Relaxed point defects in Sc2MoO6 (P42/mnm)

Each is one defect in a periodic cell, named by the atoms that it adds and removes. Nearby atoms may have rearranged, and its site needn't be the most stable one. Unless it was free, the lattice is the bulk crystal's, which may come from another functional.

O in place of one Sc atom (Mo8O49Sc15, charge -2, atomic moments summing to 0.9 μB), loosely relaxed in r2SCAN:
72
Lattice="-9.5051 0 0 0 -9.5051 0 -4.7525 -4.7525 9.3078" pbc="T T T"
Mo -4.715 -9.48 0.03
O -6.15 -6.177 0.041
O -1.334 -6.133 0.02
Mo -9.455 -4.738 0.009
O -8.111 -3.389 0.011
O -1.371 -1.408 0.027
O -3.381 -8.134 0.052
O -1.023 -8.712 1.348
O -8.539 -0.942 1.291
O -5.703 -8.618 1.426
O -3.857 -5.683 1.404
O -5.643 -3.878 1.388
O -0.892 -3.846 1.425
O -3.852 -0.895 1.447
O -8.573 -5.632 1.46
Sc -2.481 -2.483 1.539
Sc -7.38 -7.349 1.597
Sc -2.359 -7.036 1.615
Sc -7.032 -2.395 1.585
O -9.789 -7.777 1.939
Sc -4.765 -9.447 3.143
Sc -4.762 -4.769 3.116
Sc -9.517 -4.688 3.128
O -11.016 -11.017 3.214
O -3.263 -7.998 3.214
O -6.283 -6.273 3.177
O -8.007 -3.274 3.219
O -3.277 -3.317 3.242
O -6.188 -10.978 3.255
O -11.121 -6.025 3.321
O -7.893 -8.199 3.415
Mo -11.801 -11.782 4.595
O -3.718 -10.482 4.649
Mo -7.132 -7.107 4.621
O -8.528 -5.789 4.635
O -5.769 -3.793 4.588
Mo -7.158 -11.842 4.667
O -5.676 -8.489 4.719
O -10.583 -8.356 4.731
Mo -11.879 -7.111 4.68
O -3.861 -5.798 4.679
O -10.444 -3.68 4.698
O -8.44 -10.63 4.77
O -10.999 -10.96 6.1
O -6.138 -11.043 6.107
Sc -9.508 -9.472 6.088
O -8.05 -8.067 6.118
O -3.275 -8.017 6.135
O -6.253 -6.26 6.116
O -11.012 -6.138 6.126
Sc -4.818 -4.685 6.12
O -7.939 -3.36 6.118
O -3.286 -3.299 6.079
Sc -4.727 -9.492 6.212
Sc -9.49 -4.736 6.224
Sc -11.953 -11.982 7.708
Sc -11.758 -7.185 7.743
Sc -7.19 -7.196 7.736
Sc -7.029 -11.947 7.776
O -10.397 -8.677 7.849
O -13.347 -5.797 7.757
O -5.643 -13.441 7.907
O -10.376 -13.329 7.908
O -8.614 -10.472 7.873
O -13.324 -10.409 7.924
O -5.638 -8.611 7.924
O -8.602 -5.651 7.917
O -12.933 -12.991 9.239
Mo -14.139 -5.065 9.186
Mo -9.563 -9.666 9.269
O -8.146 -8.182 9.29
O -10.849 -6.126 9.303

O in place of one Sc atom (Mo8O49Sc15, charge -4, atomic moments summing to 0.9 μB), loosely relaxed in r2SCAN:
72
Lattice="-9.5051 0 0 0 -9.5051 0 -4.7525 -4.7525 9.3078" pbc="T T T"
O -8.117 -8.115 0.015
O -1.387 -1.386 0.009
Mo -9.504 -9.506 0.201
O -0.963 -8.542 1.326
O -8.545 -0.96 1.333
O -5.648 -8.596 1.411
O -8.598 -5.648 1.408
O -3.857 -5.646 1.365
O -5.648 -3.855 1.364
O -0.907 -3.855 1.412
O -3.854 -0.905 1.408
Sc -7.08 -7.076 1.505
Sc -2.416 -7.088 1.526
Sc -7.089 -2.415 1.524
Sc -2.427 -2.424 1.506
Sc -4.756 -4.747 3.047
Sc -4.753 -9.501 3.081
Sc -9.505 -4.748 3.081
O -11.069 -11.062 3.168
O -6.167 -11.027 3.191
O -3.341 -7.974 3.191
O -7.945 -7.936 3.168
O -11.026 -6.169 3.193
O -6.2 -6.191 3.198
O -7.976 -3.341 3.19
O -3.313 -3.303 3.196
O -9.499 -9.5 4.036
Mo -11.819 -11.813 4.574
O -3.712 -10.451 4.624
O -5.793 -8.55 4.621
Mo -7.193 -7.186 4.575
Mo -2.467 -7.034 4.615
O -8.553 -5.789 4.623
O -3.806 -5.695 4.645
O -10.456 -3.709 4.622
Mo -7.037 -2.464 4.614
O -5.698 -3.805 4.656
O -8.244 -10.788 5.023
O -10.796 -8.244 5.034
Sc -9.505 -9.503 5.991
O -6.219 -6.221 6.045
O -3.282 -3.284 6.04
O -6.021 -11.112 6.112
O -10.995 -10.996 6.067
O -8.016 -8.015 6.064
O -3.498 -7.876 6.12
O -11.117 -6.016 6.112
O -7.885 -3.489 6.119
Sc -4.755 -9.495 6.174
Sc -9.505 -4.744 6.174
Sc -4.75 -4.755 6.271
Sc -11.961 -11.956 7.703
Sc -7.038 -11.968 7.688
Sc -7.059 -7.055 7.7
Sc -11.965 -7.04 7.688
O -8.579 -10.427 7.85
O -5.634 -13.365 7.904
O -10.393 -13.329 7.88
O -13.335 -10.386 7.877
O -10.43 -8.577 7.851
O -5.681 -8.617 7.882
O -8.622 -5.674 7.878
O -13.364 -5.634 7.909
O -10.868 -10.868 9.232
Mo -9.503 -9.507 9.154
O -8.141 -8.139 9.233
O -8.151 -12.901 9.294
O -6.106 -10.857 9.297
Mo -4.753 -9.503 9.277
O -12.905 -8.148 9.294
O -10.859 -6.104 9.297
Mo -9.506 -4.75 9.277

O in place of one Mo atom (Mo7O49Sc16, charge -2), loosely relaxed in r2SCAN:
72
Lattice="-9.5051 0 0 0 -9.5051 0 -4.7525 -4.7525 9.3078" pbc="T T T"
O -3.39 -8.16 0.001
O -6.146 -6.12 0.004
Mo -9.484 -4.74 0.001
Mo -4.845 -4.655 0.002
O -8.146 -3.407 0.002
O -1.543 -1.473 0.007
Mo -4.77 -0.05 0.001
O -0.801 -8.5 1.151
O -5.669 -8.6 1.425
O -3.876 -5.669 1.431
O -8.606 -5.644 1.43
O -0.908 -3.87 1.437
O -3.9 -0.91 1.437
Sc -2.453 -7.062 1.52
O -5.674 -3.88 1.452
Sc -2.318 -2.324 1.504
Sc -7.117 -7.117 1.579
Sc -7.204 -2.317 1.563
O -8.484 -0.963 1.639
Sc -9.396 -9.612 3.02
Sc -4.764 -9.45 3.1
Sc -4.706 -4.851 3.134
Sc -9.545 -4.762 3.102
O -11.014 -10.937 3.244
O -3.222 -8.085 3.171
O -8.068 -7.989 3.246
O -10.948 -6.275 3.182
O -6.235 -6.222 3.247
O -6.165 -11.025 3.291
O -8.001 -3.339 3.29
O -3.303 -3.286 3.252
O -3.764 -10.503 4.644
O -10.484 -8.524 4.635
O -3.703 -5.806 4.642
O -10.53 -3.738 4.649
Mo -7.041 -2.462 4.647
Mo -2.433 -2.369 4.616
O -8.455 -10.559 4.664
O -5.777 -8.49 4.662
Mo -11.797 -7.211 4.657
Mo -7.185 -7.12 4.69
O -8.519 -5.751 4.66
O -5.732 -3.774 4.676
O -3.246 -8.093 6.014
O -10.919 -6.273 6.019
O -10.986 -10.974 6.057
O -6.195 -11.029 6.126
O -8.048 -8.038 6.061
O -6.263 -6.181 6.062
O -7.975 -3.334 6.135
O -3.309 -3.237 6.067
Sc -9.456 -9.6 6.171
Sc -4.791 -9.516 6.205
Sc -9.517 -4.701 6.206
Sc -4.641 -4.856 6.285
Sc -11.862 -11.864 7.732
Sc -11.957 -7.071 7.741
O -13.254 -5.731 7.664
Sc -7.209 -11.817 7.785
Sc -7.063 -7.071 7.807
O -10.419 -13.348 7.883
O -13.356 -10.391 7.878
O -8.635 -10.42 7.878
O -10.43 -8.634 7.859
O -5.659 -8.62 7.872
O -8.652 -5.659 7.869
O -5.559 -13.253 8.158
O -4.918 -13.647 9.306
O -12.856 -12.772 9.304
O -6.138 -10.842 9.305
O -8.203 -8.166 9.305
O -10.853 -6.14 9.306

O in place of one Mo atom (Mo7O49Sc16, charge -4), loosely relaxed in r2SCAN:
72
Lattice="-9.5051 0 0 0 -9.5051 0 -4.7525 -4.7525 9.3078" pbc="T T T"
O -1.291 -6.13 0.003
Mo -4.737 -0.007 0.012
O -8.1 -7.932 0.083
Mo -4.817 -4.751 0.062
O -3.362 -3.335 0.122
O -6.079 -1.346 0.097
O -5.639 -8.564 1.425
O -3.842 -5.648 1.412
O -5.68 -3.878 1.443
O -0.884 -3.788 1.404
Sc -7.175 -7.14 1.494
O -8.571 -5.539 1.453
Sc -2.254 -2.234 1.531
O -3.817 -0.842 1.452
Sc -2.294 -7.213 1.557
Sc -7.247 -2.331 1.559
O -8.696 -1.191 1.638
O -1.12 -8.628 1.732
Sc -9.449 -9.51 2.934
Sc -4.788 -9.444 3.102
Sc -9.585 -4.675 3.092
O -7.999 -8.001 3.237
O -10.956 -6.211 3.248
Sc -4.632 -4.729 3.157
O -3.262 -3.203 3.169
O -10.967 -10.977 3.309
O -6.189 -11.006 3.259
O -3.344 -7.971 3.263
O -6.181 -6.19 3.261
O -7.994 -3.353 3.31
O -3.739 -10.421 4.637
Mo -11.809 -7.198 4.649
Mo -7.126 -7.031 4.612
O -8.467 -5.709 4.64
O -3.696 -5.736 4.644
Mo -2.411 -11.807 4.679
O -8.429 -10.567 4.708
O -10.579 -8.585 4.666
O -5.77 -8.51 4.655
O -10.559 -3.752 4.689
O -5.742 -3.778 4.681
Mo -7.072 -2.414 4.66
O -8.113 -8.056 5.977
O -10.808 -6.315 5.969
O -3.439 -3.179 5.976
O -11.007 -11.01 6.112
O -6.145 -11.036 6.128
O -3.292 -7.972 6.108
O -6.238 -6.344 6.112
O -8.023 -3.283 6.115
Sc -9.476 -9.583 6.202
Sc -4.783 -9.447 6.195
Sc -9.521 -4.695 6.215
Sc -4.652 -4.917 6.319
O -12.73 -5.366 7.488
Sc -7.347 -7.325 7.716
Sc -11.824 -6.997 7.743
Sc -12.048 -12.115 7.802
Sc -7.131 -11.861 7.787
O -5.922 -4.071 7.768
O -10.371 -13.323 7.89
O -13.339 -10.369 7.857
O -8.519 -10.355 7.884
O -5.712 -8.62 7.886
O -10.282 -8.535 7.883
O -8.708 -5.705 7.861
O -5.395 -5.073 8.709
O -6.385 -6.056 9.048
O -10.844 -10.833 9.23
O -12.894 -8.118 9.208
O -8.151 -12.896 9.287
Mo -14.203 -9.506 9.278

O in place of one Mo atom (Mo7O49Sc16, charge -6), loosely relaxed in r2SCAN:
72
Lattice="-9.5051 0 0 0 -9.5051 0 -4.7525 -4.7525 9.3078" pbc="T T T"
Mo -4.723 -9.49 0.009
O -1.319 -6.115 0.047
Mo -9.451 -4.759 0
Mo -4.835 -4.822 0.005
O -3.45 -3.461 0.062
O -6.055 -1.373 0.061
O -8.053 -8.062 0.266
O -8.529 -5.587 1.449
O -5.71 -3.942 1.441
O -0.872 -3.886 1.448
O -3.831 -0.879 1.441
O -5.594 -8.585 1.474
Sc -7.09 -7.126 1.545
O -3.909 -5.717 1.451
Sc -2.292 -2.328 1.486
Sc -2.325 -7.198 1.562
Sc -7.19 -2.336 1.555
O -1.137 -8.599 1.705
O -8.555 -1.112 1.675
Sc -9.486 -9.511 2.901
Sc -4.74 -9.519 3.113
Sc -9.503 -4.742 3.112
Sc -4.689 -4.732 3.137
O -3.275 -3.274 3.207
O -10.975 -11.011 3.252
O -6.179 -11.003 3.256
O -8.01 -8.019 3.271
O -3.328 -8.013 3.289
O -10.974 -6.209 3.267
O -6.203 -6.201 3.33
O -7.981 -3.352 3.273
O -10.422 -3.74 4.642
Mo -11.848 -11.846 4.674
O -8.534 -10.593 4.664
O -3.734 -10.488 4.683
O -10.582 -8.545 4.703
O -5.737 -8.521 4.654
Mo -11.866 -7.154 4.666
Mo -7.14 -7.128 4.678
O -8.485 -5.753 4.69
O -3.738 -5.791 4.666
O -5.764 -3.736 4.687
Mo -7.12 -2.382 4.658
O -3.239 -3.41 5.844
O -6.285 -10.861 6.021
O -8.079 -8.099 6.028
O -10.877 -6.261 6.034
O -11.021 -11.051 6.129
O -3.296 -7.99 6.132
O -6.227 -6.335 6.117
O -7.993 -3.291 6.12
Sc -9.516 -9.586 6.209
Sc -4.736 -9.471 6.213
Sc -9.518 -4.704 6.222
Sc -4.779 -4.821 6.36
O -5.053 -12.584 7.464
O -12.957 -5.413 7.61
Sc -6.997 -11.9 7.761
Sc -7.178 -7.199 7.841
Sc -11.904 -6.964 7.77
O -10.45 -13.382 7.898
Sc -12.284 -12.304 7.868
O -13.31 -10.403 7.889
O -8.573 -10.44 7.882
O -5.675 -8.685 7.882
O -10.4 -8.614 7.877
O -8.635 -5.657 7.876
O -5.936 -4.149 7.999
O -10.881 -10.916 9.223
O -12.914 -8.123 9.248
O -6.274 -6.364 9.237
O -8.188 -12.876 9.272

O in place of one Mo atom (Mo7O49Sc16, charge -1, atomic moments summing to 0.8 μB), loosely relaxed in r2SCAN:
72
Lattice="-9.5051 0 0 0 -9.5051 0 -4.7525 -4.7525 9.3078" pbc="T T T"
O -3.381 -8.147 0
O -6.154 -6.131 0.001
O -1.385 -6.048 -0.001
Mo -9.459 -4.741 0
O -8.117 -3.424 0.001
O -1.544 -1.388 0.001
O -0.77 -8.457 1.154
O -5.647 -8.606 1.428
O -3.882 -5.664 1.429
O -8.62 -5.64 1.432
O -5.671 -3.886 1.448
O -0.895 -3.807 1.424
O -3.843 -0.914 1.42
Sc -2.447 -7.041 1.524
Sc -7.119 -7.123 1.574
Sc -2.409 -2.424 1.576
Sc -7.194 -2.309 1.568
O -8.554 -1.033 1.627
Sc -9.409 -9.641 3.019
Sc -4.729 -9.466 3.102
Sc -4.703 -4.853 3.143
Sc -9.557 -4.728 3.104
O -11.046 -10.964 3.235
O -3.212 -8.074 3.171
O -8.061 -8.011 3.238
O -10.96 -6.245 3.189
O -6.249 -6.221 3.239
O -6.162 -11.013 3.287
O -7.985 -3.345 3.293
O -3.31 -3.305 3.253
O -10.482 -8.525 4.629
O -5.768 -8.48 4.642
O -8.519 -5.762 4.638
O -3.719 -5.821 4.649
Mo -7.033 -2.459 4.648
Mo -2.426 -11.872 4.651
O -8.472 -10.574 4.659
O -3.766 -10.514 4.664
Mo -11.788 -7.209 4.66
Mo -7.178 -7.12 4.659
O -5.729 -3.774 4.682
O -10.521 -3.729 4.67
O -3.232 -8.098 6.013
O -10.913 -6.261 6.023
O -11 -10.974 6.067
O -6.205 -11 6.119
O -8.059 -8.059 6.056
O -6.293 -6.21 6.071
O -7.964 -3.325 6.138
O -3.305 -3.263 6.072
Sc -9.455 -9.604 6.165
Sc -4.803 -9.483 6.205
Sc -9.48 -4.717 6.204
Sc -4.657 -4.888 6.29
Sc -11.868 -11.874 7.734
Sc -7.157 -7.175 7.73
Sc -11.949 -7.061 7.736
O -13.317 -5.791 7.684
Sc -7.201 -11.794 7.782
O -10.4 -13.355 7.881
O -13.372 -10.388 7.873
O -8.638 -10.417 7.879
O -10.43 -8.635 7.862
O -5.648 -8.558 7.882
O -8.597 -5.664 7.887
O -5.527 -13.207 8.156
O -4.879 -13.592 9.307
O -12.848 -12.773 9.306
Mo -9.619 -9.423 9.305
O -8.202 -8.171 9.305
O -10.835 -6.12 9.306
Mo -9.511 -4.776 9.307

O in place of one Mo atom (Mo7O49Sc16, charge -3, atomic moments summing to 0.9 μB), loosely relaxed in r2SCAN:
72
Lattice="-9.5051 0 0 0 -9.5051 0 -4.7525 -4.7525 9.3078" pbc="T T T"
O -8.083 -7.942 0.007
Mo -4.822 -4.726 0.035
O -3.357 -3.329 0.042
O -6.069 -1.354 0.035
O -5.642 -8.587 1.42
O -8.599 -5.585 1.447
O -3.828 -5.625 1.401
O -5.645 -3.846 1.43
O -0.903 -3.807 1.395
O -3.818 -0.86 1.429
Sc -7.205 -7.192 1.476
Sc -2.328 -7.145 1.544
Sc -7.204 -2.301 1.557
Sc -2.356 -2.342 1.566
O -8.603 -1.091 1.624
O -1.116 -8.614 1.717
Sc -9.434 -9.546 2.958
Sc -4.777 -9.453 3.09
Sc -9.581 -4.685 3.089
Sc -4.637 -4.745 3.128
O -8.013 -8.014 3.245
O -3.321 -7.984 3.25
O -10.963 -6.208 3.237
O -6.2 -6.194 3.223
O -3.269 -3.231 3.187
O -10.971 -10.998 3.277
O -6.174 -11.002 3.268
O -7.992 -3.338 3.285
O -3.738 -10.462 4.639
O -5.765 -8.499 4.642
Mo -7.115 -7.029 4.582
O -3.711 -5.756 4.632
O -8.482 -5.724 4.625
Mo -11.884 -11.791 4.693
O -8.428 -10.567 4.703
O -10.526 -8.536 4.651
Mo -11.814 -7.202 4.653
O -5.737 -3.774 4.654
O -10.53 -3.736 4.679
Mo -7.075 -2.427 4.652
O -8.075 -8.031 6.019
O -10.891 -6.264 6.019
O -3.346 -3.225 6.024
O -10.981 -10.964 6.081
O -6.143 -11.047 6.129
O -3.26 -8.047 6.06
O -6.238 -6.292 6.064
O -7.996 -3.307 6.111
Sc -9.434 -9.539 6.191
Sc -4.806 -9.456 6.196
Sc -9.515 -4.714 6.203
Sc -4.649 -4.873 6.256
O -13.116 -5.644 7.61
Sc -7.254 -7.245 7.686
Sc -11.886 -7.045 7.742
Sc -11.978 -12.001 7.801
Sc -7.155 -11.839 7.779
O -13.34 -10.35 7.849
O -10.39 -13.346 7.87
O -8.543 -10.372 7.874
O -10.325 -8.572 7.874
O -5.69 -8.597 7.887
O -8.637 -5.67 7.865
O -5.932 -4.143 7.862
O -5.524 -4.834 9.034
O -6.225 -6.042 9.139
O -8.158 -12.881 9.295
O -6.053 -10.899 9.29
O -10.842 -10.83 9.27
Mo -14.193 -9.509 9.288
O -12.878 -8.158 9.272
Mo -9.495 -4.761 9.302

O in place of one Mo atom (Mo7O49Sc16, charge -5, atomic moments summing to 0.9 μB), loosely relaxed in r2SCAN:
72
Lattice="-9.5051 0 0 0 -9.5051 0 -4.7525 -4.7525 9.3078" pbc="T T T"
O -3.441 -8.123 0.011
O -7.99 -7.991 0.023
O -1.375 -6.083 0.035
Mo -9.481 -4.782 0.01
O -3.405 -3.414 0.027
O -6.062 -1.385 0.025
Mo -4.732 -0.029 0.011
Mo -4.79 -4.714 0.066
O -5.639 -8.624 1.454
Sc -7.167 -7.196 1.507
O -3.865 -5.655 1.454
O -8.603 -5.646 1.456
O -5.657 -3.869 1.467
O -0.879 -3.862 1.452
Sc -2.261 -2.293 1.501
O -3.844 -0.892 1.45
O -1.052 -8.546 1.645
Sc -2.324 -7.202 1.581
Sc -7.206 -2.32 1.563
O -8.528 -1.059 1.65
Sc -9.489 -9.507 2.899
Sc -4.772 -9.49 3.114
Sc -9.531 -4.737 3.114
Sc -4.71 -4.784 3.181
O -10.966 -10.989 3.285
O -6.162 -11.032 3.272
O -8.015 -8.032 3.259
O -3.322 -8.02 3.287
O -10.981 -6.208 3.276
O -6.22 -6.218 3.268
O -7.982 -3.359 3.285
O -3.278 -3.271 3.25
Mo -2.394 -11.858 4.656
O -8.45 -10.561 4.667
O -3.758 -10.513 4.673
O -10.516 -8.512 4.669
O -5.765 -8.546 4.65
Mo -11.823 -7.192 4.673
Mo -7.154 -7.113 4.657
O -8.495 -5.75 4.674
O -3.717 -5.777 4.668
O -10.478 -3.753 4.653
O -5.747 -3.757 4.718
Mo -7.103 -2.404 4.662
O -8.057 -8.047 6.044
O -6.18 -6.322 6.039
O -3.208 -3.324 6.028
O -10.972 -10.971 6.064
O -6.23 -10.967 6.103
O -3.256 -8.082 6.076
O -10.917 -6.263 6.065
O -8.05 -3.273 6.107
Sc -9.464 -9.561 6.212
Sc -4.786 -9.483 6.213
Sc -9.531 -4.719 6.214
Sc -4.637 -4.877 6.331
O -5.24 -12.812 7.728
O -13.208 -5.746 7.695
O -6.201 -4.272 7.724
Sc -11.934 -11.969 7.816
Sc -7.176 -11.833 7.791
Sc -11.916 -7.087 7.769
Sc -7.084 -7.12 7.809
O -10.394 -13.371 7.885
O -13.366 -10.408 7.872
O -8.581 -10.409 7.871
O -10.375 -8.619 7.886
O -5.661 -8.643 7.886
O -8.619 -5.657 7.872
O -10.841 -10.855 9.297
O -12.878 -8.202 9.307
O -6.261 -6.28 9.274

Sc in place of one O atom (Mo8O47Sc17, charge +1), loosely relaxed in r2SCAN:
72
Lattice="-9.5051 0 0 0 -9.5051 0 -4.7525 -4.7525 9.3078" pbc="T T T"
O -6.118 -6.109 0.002
O -1.565 -6.112 0.001
Mo -4.635 -4.762 0.002
O -3.349 -3.429 0.004
O -8.155 -3.306 0
O -6.192 -1.366 0.002
Mo -9.316 -0.437 0
Mo -4.859 -0.033 0.005
O -5.707 -8.595 1.438
O -0.82 -8.526 1.366
O -8.614 -5.8 1.38
O -3.908 -5.715 1.444
O -5.639 -3.879 1.422
O -3.923 -0.929 1.427
O -0.883 -3.824 1.509
O -8.53 -0.908 1.545
Sc -2.515 -7.255 1.58
Sc -7.086 -2.481 1.584
Sc -2.39 -2.291 1.568
Sc -6.838 -6.902 1.702
Sc -4.778 -9.55 3.117
Sc -9.534 -9.333 3.11
Sc -9.463 -4.881 3.112
Sc -4.73 -4.648 3.13
O -6.247 -11 3.221
O -10.957 -10.925 3.2
O -7.948 -7.954 3.204
O -11.031 -6.268 3.199
O -3.232 -3.26 3.172
O -3.335 -8.063 3.283
O -8.022 -3.339 3.25
O -6.114 -6.154 3.366
Mo -7.192 -11.82 4.644
O -3.756 -10.559 4.625
O -8.468 -10.465 4.617
O -10.518 -3.776 4.606
O -5.722 -3.684 4.645
Mo -11.828 -2.405 4.601
O -5.761 -8.521 4.704
O -10.481 -8.438 4.661
Mo -7.074 -7.157 4.706
Mo -2.44 -7.073 4.665
O -8.504 -5.814 4.682
O -3.717 -5.71 4.689
O -10.873 -10.901 5.941
O -8.084 -3.314 6.025
O -6.274 -11.025 6.104
O -3.274 -8.084 6.063
O -7.971 -8.035 6.132
O -10.995 -6.253 6.084
O -6.218 -6.16 6.117
O -3.185 -3.203 6.096
Sc -4.705 -9.631 6.198
Sc -9.488 -9.395 6.181
Sc -9.528 -4.797 6.195
Sc -4.787 -4.585 6.195
Sc -11.582 -11.66 7.607
Sc -7.273 -12.007 7.73
Sc -11.834 -7.229 7.727
Sc -7.152 -7.04 7.738
O -5.65 -8.592 7.805
O -13.279 -5.654 7.761
O -10.46 -13.35 7.872
O -5.571 -13.273 7.936
O -13.354 -10.547 7.928
O -8.665 -10.464 7.861
O -10.387 -8.623 7.886
O -8.68 -5.685 7.879
O -8.196 -12.955 9.306
Sc -14.182 -11.974 9.302
Mo -4.871 -9.292 9.307
O -6.24 -6.064 9.305

Sc in place of one O atom (Mo8O47Sc17, charge +3), loosely relaxed in r2SCAN:
72
Lattice="-9.5051 0 0 0 -9.5051 0 -4.7525 -4.7525 9.3078" pbc="T T T"
O -8.058 -8.13 0.014
O -1.389 -6.134 0.029
Mo -0.03 -4.805 0.033
Mo -9.397 -0.006 0.003
O -8.102 -3.498 0.053
O -1.353 -1.225 0.132
O -0.965 -3.803 1.313
O -5.653 -8.575 1.413
Sc -6.951 -6.981 1.358
O -3.889 -5.723 1.379
O -5.624 -3.891 1.403
O -8.503 -0.922 1.389
O -3.897 -0.912 1.436
Sc -2.426 -7.232 1.51
O -8.727 -5.748 1.606
Sc -7.06 -2.436 1.559
Sc -2.491 -2.361 1.569
O -10.137 -8.454 1.701
Sc -4.778 -9.516 3.047
Sc -4.762 -4.742 3.049
Sc -9.513 -9.966 3.106
Sc -9.718 -4.29 3.146
Sc -9.364 -7.102 3.24
O -6.265 -6.317 3.174
O -11.095 -6.103 3.246
O -8.103 -3.123 3.227
O -10.899 -1.781 3.204
O -6.2 -10.986 3.251
O -3.249 -8.053 3.273
O -3.271 -3.372 3.254
O -10.297 -8.463 4.451
O -8.61 -5.703 4.467
O -3.731 -10.55 4.589
O -5.78 -3.77 4.585
Mo -7.08 -11.867 4.691
Mo -2.471 -11.91 4.744
O -8.411 -10.467 4.74
O -5.694 -8.524 4.69
Mo -6.836 -7.106 4.741
Mo -2.588 -7.064 4.723
O -3.912 -5.826 4.749
O -10.581 -3.77 4.876
O -11.018 -10.91 6.004
O -10.99 -6.319 6.036
O -6.165 -11.043 6.099
Sc -9.471 -9.351 6.149
O -3.23 -8.144 6.077
O -7.93 -7.972 6.093
O -7.983 -3.32 6.062
O -3.35 -3.275 6.109
O -6.456 -5.953 6.209
Sc -9.395 -4.875 6.168
Sc -4.717 -9.607 6.274
Sc -4.9 -4.63 6.267
Sc -11.833 -11.883 7.719
Sc -7.17 -11.918 7.778
O -8.57 -10.377 7.837
Sc -11.883 -7.201 7.806
Sc -7.073 -7.094 7.809
O -10.387 -13.385 7.854
O -13.371 -10.476 7.929
O -10.36 -8.557 7.884
O -5.6 -8.61 7.892
O -13.381 -5.656 7.89
O -8.628 -5.726 7.947
O -5.608 -13.28 7.991
O -10.847 -10.836 9.165
Mo -9.39 -9.491 9.248
O -8.12 -12.939 9.3
O -8.101 -8.153 9.294
O -10.908 -6.121 9.299
Mo -9.569 -4.782 9.261

Sc in place of one O atom (Mo8O47Sc17, charge +5), loosely relaxed in r2SCAN:
72
Lattice="-9.5051 0 0 0 -9.5051 0 -4.7525 -4.7525 9.3078" pbc="T T T"
Mo -9.334 -9.467 0.024
O -1.377 -6.163 0.036
Mo -0.056 -4.837 0.004
O -8.133 -3.478 0.032
O -3.393 -3.342 0.019
O -8.068 -8.053 0.065
O -1.316 -1.215 0.179
O -1.043 -3.789 1.218
Sc -6.87 -6.862 1.331
O -5.694 -8.566 1.384
O -3.921 -5.725 1.373
O -5.686 -3.965 1.402
O -8.453 -0.872 1.419
Sc -2.511 -7.247 1.485
O -3.9 -0.849 1.453
O -8.717 -5.688 1.617
Sc -7.09 -2.487 1.551
Sc -2.54 -2.32 1.596
O -10.175 -8.456 1.691
Sc -4.839 -9.465 3.036
Sc -4.795 -4.745 3.047
Sc -9.548 -9.981 3.094
Sc -9.462 -7.05 3.077
Sc -9.873 -4.142 3.069
O -11.094 -6.06 3.208
O -8.121 -3.191 3.237
O -10.796 -1.945 3.188
O -6.173 -11.053 3.255
O -3.263 -8.034 3.286
O -6.321 -6.429 3.265
O -3.305 -3.352 3.262
O -10.18 -8.447 4.398
O -3.699 -10.511 4.541
O -8.469 -5.992 4.573
O -5.82 -3.855 4.612
Mo -2.478 -11.886 4.731
O -8.38 -10.458 4.71
O -5.815 -8.502 4.701
Mo -2.619 -7.044 4.74
Mo -7.096 -2.391 4.664
O -3.862 -5.77 4.754
O -10.631 -3.825 4.886
Mo -6.855 -7.004 4.973
O -10.987 -10.9 5.964
O -3.26 -8.137 6.047
O -10.972 -6.362 6.016
O -8.012 -3.354 6.045
O -6.147 -11.108 6.08
Sc -9.485 -9.372 6.126
O -7.898 -7.953 6.143
O -3.337 -3.201 6.119
Sc -9.457 -4.866 6.186
Sc -4.758 -9.624 6.254
O -6.079 -6.142 6.302
Sc -4.826 -4.504 6.295
Sc -11.814 -11.868 7.719
O -10.439 -13.437 7.835
Sc -7.185 -11.941 7.755
O -8.519 -10.33 7.833
Sc -11.901 -7.226 7.822
O -13.375 -10.464 7.905
O -10.357 -8.564 7.859
O -5.633 -8.648 7.857
O -8.571 -5.691 7.921
O -13.308 -5.582 7.918
O -5.616 -13.286 8.009
Sc -6.994 -7.072 7.982
O -10.803 -10.832 9.09
Mo -9.378 -9.472 9.22
O -8.175 -12.918 9.263
O -10.865 -6.17 9.304
Mo -9.585 -4.802 9.25

Sc in place of one O atom (Mo8O47Sc17, charge +2, atomic moments summing to 0.9 μB), loosely relaxed in r2SCAN:
72
Lattice="-9.5051 0 0 0 -9.5051 0 -4.7525 -4.7525 9.3078" pbc="T T T"
O -3.457 -8.194 0
O -6.116 -6.118 0.001
O -1.558 -6.13 0.001
Mo -4.631 -4.772 0.001
O -3.349 -3.431 0.001
O -8.149 -3.303 0
O -6.173 -1.38 0.002
Mo -9.329 -0.449 0
Mo -4.867 -0.03 0.003
O -5.727 -8.601 1.42
O -0.818 -8.53 1.363
O -8.617 -5.816 1.37
O -3.912 -5.707 1.447
O -5.641 -3.886 1.419
O -3.924 -0.92 1.423
O -0.885 -3.829 1.508
O -8.517 -0.903 1.533
Sc -2.514 -7.255 1.577
Sc -7.072 -2.475 1.597
Sc -2.405 -2.285 1.565
Sc -6.825 -6.883 1.716
Sc -4.779 -9.553 3.118
Sc -9.535 -9.334 3.106
Sc -9.445 -4.899 3.112
Sc -4.746 -4.643 3.139
O -6.243 -11.004 3.225
O -10.961 -10.924 3.201
O -7.929 -7.938 3.214
O -11.033 -6.267 3.203
O -3.231 -3.265 3.177
O -3.35 -8.052 3.281
O -8.021 -3.338 3.25
O -6.105 -6.158 3.382
O -3.751 -10.559 4.615
O -8.465 -10.456 4.611
O -10.478 -8.435 4.648
O -10.521 -3.778 4.601
Mo -11.824 -2.421 4.584
Mo -7.201 -11.82 4.651
O -5.767 -8.53 4.713
Mo -7.072 -7.174 4.725
Mo -2.448 -7.07 4.658
O -8.504 -5.811 4.689
O -3.712 -5.702 4.695
O -5.723 -3.682 4.658
O -10.863 -10.905 5.928
O -8.098 -3.304 6.027
O -6.278 -11.024 6.104
O -3.269 -8.087 6.06
O -7.98 -8.025 6.129
O -10.992 -6.255 6.082
O -6.211 -6.17 6.109
O -3.175 -3.186 6.092
Sc -4.689 -9.652 6.194
Sc -9.501 -9.393 6.171
Sc -9.529 -4.801 6.192
Sc -4.784 -4.582 6.199
Sc -11.574 -11.641 7.592
Sc -7.269 -12.007 7.733
Sc -11.82 -7.224 7.714
Sc -7.161 -7.036 7.743
O -5.644 -8.585 7.803
O -13.272 -5.654 7.772
O -10.482 -13.355 7.89
O -5.569 -13.279 7.942
O -13.365 -10.562 7.941
O -8.672 -10.46 7.858
O -10.39 -8.632 7.889
O -8.679 -5.672 7.883
Sc -14.187 -11.975 9.306
Mo -4.866 -9.243 9.306
O -6.25 -6.075 9.307
